Relaxed structures: Fm-3m CaSe(100) on R-3m LaCuO2(01-12)

4 cells of CaSe(100) on 3 of LaCuO2(01-12), with [001] along [01-1-1]; the film is strained by +2.3% and −2.9% in the plane and +0.4% along its normal. The learned potential PET-MAD placed the film on the substrate, for up to three pairs of terminations. DFT then relaxed up to 6 Å on each side of the interface, with the rest of the substrate held and the rest of the film rigid, and the same atoms of each slab alone.

The interface (28 Ca, 18 Cu, 18 La, 36 O and 28 Se atoms), relaxed in r2SCAN+rVV10:
128
Lattice="0 6.0539 0 -11.4957 0 0 0 0 50.4" pbc="T T F"
O -11.492 4.649 6.968
O -7.66 4.649 6.968
O -3.828 4.649 6.968
Cu -11.489 2.964 7.543
Cu -7.657 2.964 7.543
Cu -3.825 2.964 7.543
La -9.576 5.849 7.452
La -5.744 5.849 7.452
La -1.912 5.849 7.452
O -11.491 1.242 8.047
O -7.659 1.242 8.047
O -3.827 1.242 8.047
O -9.575 5.856 9.801
O -5.743 5.856 9.801
O -1.911 5.856 9.801
La -7.663 1.182 10.445
La -3.832 1.182 10.445
La 0 1.182 10.445
Cu -9.576 4.185 10.471
Cu -5.744 4.185 10.471
Cu -1.912 4.185 10.471
O -9.579 2.508 11.116
O -5.747 2.508 11.116
O -1.915 2.508 11.116
O -7.664 1.064 12.879
O -3.832 1.064 12.879
O 0 1.064 12.879
La -9.58 2.416 13.537
La -5.748 2.416 13.537
La -1.916 2.416 13.537
Cu -7.664 5.443 13.537
Cu -3.832 5.443 13.537
Cu 0 5.443 13.537
O -7.664 3.768 14.194
O -3.832 3.768 14.194
O 0 3.768 14.194
O -9.58 2.276 15.968
O -5.748 2.276 15.968
O -1.916 2.276 15.968
Cu -9.58 0.602 16.626
Cu -5.748 0.602 16.626
Cu -1.916 0.602 16.626
La -7.664 3.629 16.626
La -3.832 3.629 16.626
La 0 3.629 16.626
O -9.58 4.981 17.283
O -5.748 4.981 17.283
O -1.916 4.981 17.283
O -7.612 3.426 19.035
O -0.052 3.425 19.035
O -3.832 3.634 19.05
Cu -11.45 1.716 19.572
Cu -7.71 1.717 19.571
Cu -3.832 1.947 19.565
La -9.58 4.64 19.674
La -5.745 4.919 19.734
La -1.919 4.919 19.734
O -3.832 0.311 20.218
O -11.377 0.042 20.252
O -7.783 0.042 20.252
O -9.581 1.875 21.93
O -5.611 5.335 22.149
O -2.054 5.334 22.15
La -11.437 0.54 22.609
La -7.723 0.542 22.609
La -3.832 0.843 22.575
Cu -9.58 3.511 22.658
Cu -5.815 3.661 22.793
Cu -1.848 3.659 22.792
O -6.005 1.952 23.327
O -1.657 1.951 23.327
O -9.579 5.214 23.27
Se -9.577 1.957 25.446
Ca -9.577 4.966 25.548
Se -6.666 5.108 25.549
Se -0.993 5.108 25.549
Ca -6.611 2.12 25.586
Ca -1.048 2.12 25.586
Se -3.83 1.894 25.797
Ca -3.829 4.911 25.888
Ca -9.577 2.005 28.52
Se -6.713 2.041 28.59
Se -0.946 2.041 28.59
Se -9.577 5.035 28.56
Ca -6.728 5.071 28.573
Ca -0.931 5.071 28.573
Ca -3.829 1.981 28.66
Se -3.829 5.01 28.676
Se -9.577 2.019 31.555
Ca -6.703 2.019 31.555
Se -3.829 2.019 31.555
Ca -0.955 2.019 31.555
Ca -9.577 5.046 31.555
Se -6.703 5.046 31.555
Ca -3.829 5.046 31.555
Se -0.955 5.046 31.555
Ca -9.577 2.019 34.526
Se -6.703 2.019 34.526
Ca -3.829 2.019 34.526
Se -0.955 2.019 34.526
Se -9.577 5.046 34.526
Ca -6.703 5.046 34.526
Se -3.829 5.046 34.526
Ca -0.955 5.046 34.526
Se -9.577 2.019 37.498
Ca -6.703 2.019 37.498
Se -3.829 2.019 37.498
Ca -0.955 2.019 37.498
Ca -9.577 5.046 37.498
Se -6.703 5.046 37.498
Ca -3.829 5.046 37.498
Se -0.955 5.046 37.498
Se -6.7 2.02 40.441
Se -0.953 2.02 40.441
Se -9.574 5.047 40.441
Se -3.826 5.047 40.441
Ca -9.573 2.024 40.479
Ca -3.825 2.024 40.479
Ca -6.699 5.051 40.479
Ca -0.951 5.051 40.479
Ca -6.7 2.022 43.339
Ca -0.952 2.022 43.339
Ca -9.574 5.049 43.339
Ca -3.826 5.049 43.339
Se -9.574 2.022 43.457
Se -3.826 2.022 43.457
Se -6.7 5.049 43.457
Se -0.952 5.049 43.457

The strained slab of Fm-3m CaSe(100) alone (28 Ca and 28 Se atoms), relaxed in r2SCAN+rVV10:
56
Lattice="0 6.0539 0 -11.4957 0 0 0 0 32" pbc="T T F"
Se -9.574 2.055 7.073
Se -3.826 2.055 7.073
Se -6.701 5.081 7.072
Se -0.953 5.083 7.074
Ca -6.7 2.056 7.189
Ca -0.952 2.054 7.191
Ca -9.574 5.081 7.191
Ca -3.827 5.081 7.19
Ca -9.575 2.053 10.043
Ca -3.828 2.053 10.044
Ca -6.701 5.081 10.042
Ca -0.954 5.08 10.043
Se -6.702 2.054 10.085
Se -0.954 2.054 10.085
Se -9.575 5.081 10.085
Se -3.827 5.081 10.085
Se -9.575 2.053 13.027
Ca -6.702 2.053 13.027
Se -3.828 2.053 13.027
Ca -0.954 2.053 13.027
Ca -9.575 5.08 13.027
Se -6.702 5.08 13.027
Ca -3.828 5.08 13.027
Se -0.954 5.08 13.027
Ca -9.575 2.053 15.998
Se -6.702 2.053 15.998
Ca -3.828 2.053 15.998
Se -0.954 2.053 15.998
Se -9.575 5.08 15.998
Ca -6.702 5.08 15.998
Se -3.828 5.08 15.998
Ca -0.954 5.08 15.998
Se -9.575 2.053 18.969
Ca -6.702 2.053 18.969
Se -3.828 2.053 18.969
Ca -0.954 2.053 18.969
Ca -9.575 5.08 18.969
Se -6.702 5.08 18.969
Ca -3.828 5.08 18.969
Se -0.954 5.08 18.969
Ca -9.571 2.058 21.95
Se -6.699 2.053 21.912
Ca -3.823 2.058 21.95
Se -0.951 2.053 21.912
Se -9.573 5.08 21.912
Ca -6.697 5.085 21.95
Se -3.825 5.08 21.912
Ca -0.95 5.085 21.95
Ca -6.699 2.056 24.81
Ca -0.951 2.056 24.81
Ca -9.573 5.083 24.81
Ca -3.825 5.083 24.81
Se -9.572 2.056 24.928
Se -3.824 2.056 24.928
Se -6.698 5.083 24.928
Se -0.951 5.083 24.928
